Relaxed structures: Ta2WMo2Si3

One point defect at a time was put into Ta2WMo2Si3: Si vacancy (next to 4 Mo, 2 Si and 4 Ta); Mo-on-Si antisite (next to 4 Mo, 2 Si and 4 Ta); W-on-Ta antisite. The perfect cell has 32 atoms. Its lattice was held, and the atoms relaxed.

A neutral Si vacancy (next to 4 Mo, 2 Si and 4 Ta) in Ta2WMo2Si3 (C2/c), 32-atom cell, relaxed in r2SCAN:
{"group": "C2", "cell": {"a": 10.997, "b": 9.678, "c": 10.05, "beta": 117.19}, "sites": [["Mo", "4c", 0.2189, 0.576, 0.4851], ["Mo", "4c", 0.2211, 0.4248, 0.7337], ["Mo", "4c", 0.2216, 0.4266, 0.236], ["Mo", "4c", 0.2229, 0.5734, 0.9875], ["Si", "2b", 0, 0.5002, 0.5], ["Si", "4c", 0.001, 0.4997, 0.7563], ["Si", "4c", 0.1636, 0.834, 0.9554], ["Si", "4c", 0.164, 0.1664, 0.2056], ["Si", "4c", 0.1648, 0.1648, 0.7116], ["Si", "4c", 0.165, 0.8355, 0.4571], ["Ta", "4c", 0.0784, 0.721, 0.1599], ["Ta", "4c", 0.0785, 0.2745, 0.4148], ["Ta", "4c", 0.0793, 0.7256, 0.6647], ["Ta", "4c", 0.0794, 0.2777, 0.9185], ["W", "2a", 0, 0.9992, 0], ["W", "2b", 0, 0.0009, 0.5], ["W", "4c", 0.0012, 0.9999, 0.2503]]}

A neutral Si vacancy (next to 4 Mo, 2 Si and 4 Ta) in Ta2WMo2Si3 (C2/c), 32-atom cell, relaxed in PBEsol:
{"group": "C2", "cell": {"a": 10.957, "b": 9.642, "c": 10.013, "beta": 117.19}, "sites": [["Mo", "4c", 0.2194, 0.5752, 0.485], ["Mo", "4c", 0.2215, 0.4256, 0.7343], ["Mo", "4c", 0.2222, 0.4272, 0.2355], ["Mo", "4c", 0.2233, 0.5727, 0.9882], ["Si", "2b", 0, 0.5001, 0.5], ["Si", "4c", 0.0009, 0.4997, 0.7574], ["Si", "4c", 0.1639, 0.8333, 0.9557], ["Si", "4c", 0.1645, 0.1669, 0.2058], ["Si", "4c", 0.1651, 0.1656, 0.7114], ["Si", "4c", 0.1655, 0.8348, 0.4572], ["Ta", "4c", 0.0784, 0.7212, 0.1598], ["Ta", "4c", 0.0784, 0.2745, 0.4146], ["Ta", "4c", 0.079, 0.7256, 0.6647], ["Ta", "4c", 0.0793, 0.2776, 0.9185], ["W", "2a", 0, 0.9992, 0], ["W", "2b", 0, 0.0008, 0.5], ["W", "4c", 0.0013, 0, 0.2503]]}

A neutral Mo-on-Si antisite (next to 4 Mo, 2 Si and 4 Ta) in Ta2WMo2Si3 (C2/c), 32-atom cell, relaxed in r2SCAN:
32
Lattice="-4.8388 -4.8912 2.5124 -4.8388 4.8912 -2.5124 0 0 -10.0495" pbc="T T T"
Ta -7.021 0.767 -10.058
Mo -4.126 2.156 -10.068
Si -4.839 0.008 -8.829
Si -6.421 -3.284 -7.577
Mo -4.114 -2.169 -7.599
Si -1.595 -1.609 -7.572
Ta -7.037 -0.794 -7.563
Ta -2.638 0.787 -7.573
Mo -5.546 2.177 -7.591
Si -8.085 1.603 -7.532
W -4.836 -4.878 -6.286
Mo -4.83 0 -6.281
W -0.006 0 -6.281
W -4.836 4.878 -6.276
Mo -5.546 -2.177 -4.971
Si -8.085 -1.603 -5.03
Ta -2.638 -0.787 -4.989
Ta -7.037 0.794 -4.999
Si -1.595 1.609 -4.99
Mo -4.114 2.169 -4.963
Si -6.421 3.284 -4.985
Si -4.839 -0.008 -3.733
Mo -4.126 -2.156 -2.494
Ta -7.021 -0.767 -2.504
Ta -2.655 0.771 -2.501
Mo -5.577 2.143 -2.504
Si -3.256 3.276 -2.515
W -9.671 0 -1.256
Si -4.839 0 -1.256
Si -3.256 -3.276 0.002
Mo -5.577 -2.143 -0.008
Ta -2.655 -0.771 -0.012

A neutral Mo-on-Si antisite (next to 4 Mo, 2 Si and 4 Ta) in Ta2WMo2Si3 (C2/c), 32-atom cell, relaxed in PBEsol:
32
Lattice="-4.8208 -4.8733 2.5033 -4.8208 4.8733 -2.5033 0 0.0001 -10.0131" pbc="T T T"
Ta -6.997 0.764 -10.022
Mo -4.116 2.153 -10.032
Si -4.821 0.008 -8.792
Mo -4.104 -2.168 -7.564
Mo -5.52 2.175 -7.557
Si -6.406 -3.268 -7.546
Si -1.595 -1.607 -7.543
Ta -7.011 -0.788 -7.531
Ta -2.627 0.783 -7.541
Si -8.048 1.6 -7.507
W -4.818 -4.861 -6.263
Mo -4.812 0 -6.258
W -0.005 0 -6.258
W -4.818 4.861 -6.253
Mo -5.52 -2.175 -4.96
Si -8.048 -1.599 -5.01
Ta -2.627 -0.783 -4.975
Ta -7.011 0.788 -4.985
Si -1.595 1.607 -4.974
Mo -4.104 2.168 -4.953
Si -6.406 3.269 -4.97
Si -4.821 -0.008 -3.725
Mo -4.116 -2.153 -2.485
Ta -6.997 -0.764 -2.495
Ta -2.643 0.767 -2.492
Mo -5.551 2.138 -2.496
Si -3.239 3.26 -2.507
W -9.637 0 -1.252
Si -4.821 0 -1.252
Si -3.239 -3.26 0.003
Mo -5.551 -2.138 -0.007
Ta -2.643 -0.767 -0.012

A neutral W-on-Ta antisite in Ta2WMo2Si3 (C2/c), 32-atom cell, relaxed in r2SCAN:
32
Lattice="-4.8388 -4.8912 2.5124 -4.8388 4.8912 -2.5124 0 0 -10.0495" pbc="T T T"
Ta -7.025 0.757 -10.05
Mo -4.112 2.139 -10.041
Si -6.429 3.263 -10.037
Si -4.835 -0.002 -8.785
Si -6.426 -3.263 -7.539
Mo -4.109 -2.147 -7.528
Ta -7.032 -0.753 -7.537
Ta -2.648 0.755 -7.516
Mo -5.573 2.164 -7.539
Si -3.253 3.261 -7.544
W -4.837 -4.887 -6.277
W -9.668 0.005 -6.283
Si -4.829 -0.005 -6.271
Si -3.246 -3.225 -5.025
Mo -5.59 -2.148 -5.022
W -2.658 -0.75 -5.026
Ta -7.023 0.761 -5.024
Si -1.592 1.606 -5.023
Mo -4.129 2.153 -5.031
Si -6.434 3.268 -5.038
W -9.671 -0.002 -3.772
Si -4.826 -0.008 -3.783
Mo -4.103 -2.141 -2.523
Ta -7.022 -0.771 -2.512
Ta -2.646 0.76 -2.534
Mo -5.568 2.139 -2.51
Si -3.256 3.265 -2.505
Si -4.831 -0.005 -1.259
W -0.003 -0.004 -1.256
Si -3.252 -3.271 0
Mo -5.571 -2.149 -0.004
Ta -2.643 -0.763 0.003

A neutral W-on-Ta antisite in Ta2WMo2Si3 (C2/c), 32-atom cell, relaxed in PBEsol:
32
Lattice="-4.8208 -4.8733 2.5033 -4.8208 4.8733 -2.5033 0 0.0001 -10.0131" pbc="T T T"
Ta -7 0.753 -10.014
Mo -4.101 2.137 -10.004
Si -6.411 3.247 -10.002
Si -4.817 -0.002 -8.754
Si -6.409 -3.247 -7.512
Mo -4.098 -2.145 -7.5
Ta -7.007 -0.749 -7.509
Ta -2.636 0.75 -7.49
Mo -5.549 2.161 -7.512
Si -3.235 3.246 -7.517
W -4.819 -4.87 -6.255
W -9.634 0.005 -6.26
Si -4.811 -0.005 -6.25
Si -3.229 -3.212 -5.007
Mo -5.563 -2.145 -5.005
W -2.643 -0.745 -5.008
Ta -6.998 0.756 -5.006
Si -1.593 1.606 -5.005
Mo -4.116 2.151 -5.013
Si -6.416 3.252 -5.018
W -9.637 -0.002 -3.758
Si -4.809 -0.008 -3.769
Mo -4.094 -2.14 -2.513
Ta -6.999 -0.766 -2.503
Ta -2.635 0.755 -2.523
Mo -5.542 2.137 -2.501
Si -3.237 3.249 -2.496
Si -4.814 -0.004 -1.254
W -0.003 -0.003 -1.252
Si -3.233 -3.255 0
Mo -5.545 -2.147 -0.003
Ta -2.632 -0.759 0.003
